Relaxed surfaces of Tl2ZrBr6 (R-3)

Miller indices refer to the conventional cell with roughly a = 7.5 Å, c = 17.8 Å. A slab's termination, or an adsorbate's site, needn't be the most stable one. Unless it was free, the lattice is the bulk crystal's, which may come from another functional.

A (0001) slab (18 Br, 6 Tl and 3 Zr atoms), relaxed in r2SCAN+rVV10:
27
Lattice="7.4683 0 0 -3.7342 6.4678 0 0 0 29.8184" pbc="T T F"
Br -0.408 2.152 7.482
Br 2.075 5.038 7.482
Br -1.666 5.745 7.482
Tl 3.734 2.156 8.118
Zr 0 0 8.877
Tl 0 4.312 10.345
Br 5.465 0.69 10.495
Br 1.599 1.39 10.495
Br 4.138 4.388 10.495
Br -1.637 2.908 13.413
Br 2.035 3.596 13.413
Br -0.397 6.432 13.413
Tl 0 0 13.564
Zr 0 4.312 14.909
Tl 3.734 2.156 16.254
Br 0.397 2.192 16.406
Br -2.035 5.028 16.406
Br 1.637 5.716 16.406
Br 2.135 0.766 19.323
Br 5.737 1.466 19.323
Br 3.33 4.235 19.323
Tl 0 4.312 19.473
Zr 3.734 2.156 20.941
Tl 0 0 21.7
Br 4.143 0.004 22.337
Br 1.666 2.878 22.337
Br 5.394 3.586 22.337

A (01-15) slab (24 Br, 8 Tl and 4 Zr atoms), relaxed in r2SCAN+rVV10:
36
Lattice="7.4683 0 0 3.7342 12.2946 0 0 0 28.9928" pbc="T T F"
Br 7.085 9.492 7.369
Tl 3.801 9.234 8.118
Br 9.28 6.855 8.921
Br 5.591 6.653 9.3
Zr 7.433 8.53 9.743
Br 9.152 10.381 10.339
Br 3.386 3.888 10.509
Br 5.446 9.955 10.754
Tl 7.523 4.421 11.07
Br 5.91 1.521 11.964
Tl 3.696 7.406 12.237
Br 7.784 7.504 12.188
Br 2.117 0.876 12.331
Zr 3.804 2.785 12.806
Br 5.37 4.822 13.539
Br 1.795 4.225 13.842
Br 3.284 10.587 13.763
Tl 7.431 10.707 13.953
Tl 7.505 1.636 15.039
Br 4.184 1.756 15.23
Br 5.674 8.118 15.151
Br 9.567 7.521 15.454
Zr 3.664 9.558 16.187
Br 5.351 11.467 16.662
Br 7.153 4.839 16.805
Tl 3.772 4.937 16.756
Br 9.027 10.822 17.029
Tl 7.413 7.922 17.923
Br 2.022 2.388 18.239
Br 4.082 8.455 18.484
Br 5.784 1.962 18.654
Zr 7.503 3.813 19.25
Br 1.877 5.69 19.693
Br 5.657 5.488 20.072
Tl 3.668 3.108 20.875
Br 7.852 2.851 21.624

A (20-25) slab (30 Br, 10 Tl and 5 Zr atoms), relaxed in r2SCAN+rVV10 with the first 19 atoms held:
45
Lattice="7.4683 0 0 -3.7342 16.001 0 0 0 28.6621" pbc="T T F"
Zr 0 2.929 11.941
Br 5.365 8.596 12.28
Br 0.407 0.396 12.498
Tl 3.734 0.489 12.634
Br 1.696 8.122 12.8
Br 2.038 3.559 13.472
Tl 0 11.192 13.639
Br 3.327 11.284 13.774
Br 5.837 3.085 13.992
Zr 3.734 8.751 14.331
Br 1.631 14.418 14.67
Br 4.141 6.218 14.888
Tl 0 6.311 15.024
Br -2.038 13.943 15.19
Br -1.696 9.381 15.862
Tl 0 1.013 16.028
Br 3.327 1.105 16.164
Br 2.103 8.907 16.382
Zr 0 14.573 16.721
Br 1.712 12.966 7.54
Br -2.083 12.548 7.97
Br -0.369 15.63 9.171
Tl 3.835 15.447 9.27
Zr 0.003 13.043 9.427
Br 1.584 2.808 9.894
Br 0.345 10.536 10.114
Br 5.401 2.348 10.423
Tl 3.724 11.019 10.434
Br 1.965 13.659 11.175
Tl 3.811 5.276 11.522
Br -0.412 5.488 11.533
Br -1.656 13.231 11.575
Br 1.656 4.272 17.087
Br 0.412 12.015 17.129
Tl 3.657 12.227 17.14
Br 5.504 3.844 17.487
Tl 3.744 6.483 18.228
Br 2.067 15.155 18.239
Br -0.345 6.967 18.548
Br -1.584 14.695 18.768
Zr -0.003 4.46 19.235
Tl 3.633 2.056 19.392
Br 0.369 1.873 19.491
Br 2.083 4.954 20.692
Br 5.756 4.536 21.122

A (11-20) slab (18 Br, 6 Tl and 3 Zr atoms), relaxed in r2SCAN+rVV10 with the first 11 atoms held:
27
Lattice="7.3178 0 0 -0.3041 10.4515 0 0 0 26.5437" pbc="T T F"
Br 1.626 0.311 11.234
Br 5.277 0.258 11.641
Br 1.881 4.915 11.575
Br 7.053 7.858 12.865
Zr 0 0 13.272
Tl 3.697 2.696 13.272
Tl 3.317 7.756 13.272
Br -0.039 2.593 13.679
Br 1.737 10.193 14.903
Br 5.133 5.536 14.968
Br 5.388 10.141 15.31
Br 5 5.813 7.451
Br 1.247 5.235 7.957
Br 3.672 2.674 9.137
Zr 3.433 5.238 9.377
Tl 7.045 7.599 9.641
Tl 7.228 2.824 9.925
Br 3.191 7.835 9.904
Br 5.452 5.161 11.157
Br 1.562 5.291 15.387
Br 3.823 2.617 16.639
Tl -0.215 7.627 16.618
Tl -0.031 2.853 16.902
Zr 3.58 5.214 17.167
Br 3.341 7.778 17.407
Br 5.767 5.216 18.586
Br 2.014 4.638 19.092

A (21-31) slab (30 Br, 10 Tl and 5 Zr atoms), relaxed in r2SCAN+rVV10 with the first 17 atoms held:
45
Lattice="7.3178 0 0 3.2027 16.1158 0 0 0 28.5073" pbc="T T F"
Br 8.639 9.211 12.343
Tl 3.697 0.892 12.457
Br 4.973 9.066 12.727
Br 7.279 0.698 12.828
Br 7.053 6.008 13.257
Br 5.244 13.756 13.359
Tl 3.317 5.814 13.629
Br 8.895 13.611 13.742
Zr 7.014 8.437 14.254
Br 5.133 3.262 14.765
Tl 3.393 11.059 14.878
Br 1.466 3.117 15.149
Br 6.975 10.865 15.25
Br 3.546 0.059 15.679
Br 1.737 7.807 15.78
Tl 10.331 15.981 16.051
Br 5.388 7.662 16.164
Br 4.976 5.322 7.524
Br 1.226 4.582 7.872
Br 3.706 1.852 8.397
Tl 7.199 1.785 9.239
Zr 3.42 4.274 9.248
Br 4.906 15.227 9.986
Tl 7.049 6.508 10.066
Br 8.488 14.982 10.279
Br 3.146 6.67 10.378
Br 3.254 11.961 10.809
Br 5.433 3.799 10.971
Br 1.866 3.415 11.298
Tl 7.086 11.983 11.492
Zr 3.235 14.361 11.765
Zr 3.475 2.512 16.742
Tl 6.942 4.89 17.015
Br 4.843 13.458 17.209
Br 8.595 13.074 17.536
Br 3.456 4.913 17.698
Br 3.563 10.203 18.129
Br 5.54 1.891 18.228
Tl 6.978 10.365 18.441
Br 1.804 1.646 18.521
Zr 3.29 12.6 19.259
Tl 6.828 15.088 19.269
Br 3.004 15.022 20.111
Br 5.483 12.291 20.635
Br 9.052 11.551 20.984

A (3-1-21) slab (30 Br, 10 Tl and 5 Zr atoms), relaxed in r2SCAN+rVV10 with the first 21 atoms held:
45
Lattice="7.3178 0 0 -3.2027 16.1158 0 0 0 28.7953" pbc="T T F"
Br 4.076 11.768 11.771
Zr 4.115 14.385 11.976
Br 0.039 0.886 12.181
Br 1.93 8.606 12.343
Tl 3.621 0.892 12.601
Br 5.581 8.563 12.751
Br -1.162 14.259 13.622
Tl 4.001 5.814 13.773
Br 2.489 14.215 14.03
Br 0.265 5.82 14.192
Zr 0.304 8.437 14.398
Br 0.343 11.053 14.603
Br 5.437 2.658 14.765
Tl 3.925 11.059 15.022
Br 1.77 2.614 15.173
Br 2.345 8.31 16.044
Tl -3.013 15.981 16.195
Br -1.322 8.267 16.452
Br 0.569 15.987 16.614
Zr 3.811 2.488 16.819
Br 3.85 5.105 17.025
Br 5.188 4.063 7.367
Br 1.442 4.581 8.045
Tl -0.048 1.801 9.094
Br 3.335 1.6 9.339
Zr 3.651 4.242 9.388
Br 3.952 6.791 9.715
Br -1.646 14.463 9.906
Br 1.997 14.648 10.435
Tl 0.136 6.456 10.5
Br 5.688 3.873 11.117
Tl 0.318 12.124 11.549
Br 2.133 4.116 11.63
Tl 0.29 4.75 17.247
Br -1.525 12.757 17.165
Br 2.238 13 17.678
Tl 0.472 10.417 18.296
Br 5.93 2.226 18.36
Br 2.255 2.41 18.889
Br 3.974 10.082 19.08
Zr 4.275 12.631 19.407
Br -2.726 15.273 19.456
Tl 0.656 15.072 19.701
Br -0.834 12.292 20.751
Br 2.738 12.81 21.428

A (0001) slab (24 Br, 8 Tl and 4 Zr atoms), relaxed in r2SCAN+rVV10 with the first 10 atoms held:
36
Lattice="7.4683 0 0 -3.7342 6.4678 0 0 0 35.7309" pbc="T T F"
Zr 0 4.312 14.909
Tl 3.734 2.156 16.246
Br 0.407 2.194 16.406
Br -2.038 5.019 16.406
Br 1.631 5.723 16.406
Br 2.103 0.745 19.325
Br 5.772 1.449 19.325
Br 3.327 4.274 19.325
Tl 0 4.312 19.485
Zr 3.734 2.156 20.822
Br -0.408 2.152 7.482
Br 2.075 5.038 7.482
Br -1.666 5.745 7.482
Tl 3.734 2.156 8.118
Zr 0 0 8.877
Tl 0 4.312 10.345
Br 5.465 0.69 10.495
Br 1.599 1.39 10.495
Br 4.138 4.388 10.495
Br -1.637 2.908 13.413
Br 2.035 3.596 13.413
Br -0.397 6.432 13.413
Tl 0 0 13.564
Tl 0 0 22.167
Br 4.132 0.036 22.318
Br 1.699 2.872 22.318
Br 5.372 3.56 22.318
Br -0.404 2.079 25.236
Br 2.135 5.078 25.236
Br -1.731 5.778 25.236
Tl 3.734 2.156 25.386
Zr 0 0 26.854
Tl 0 4.312 27.613
Br 5.4 0.722 28.249
Br 1.66 1.43 28.249
Br 4.143 4.316 28.249
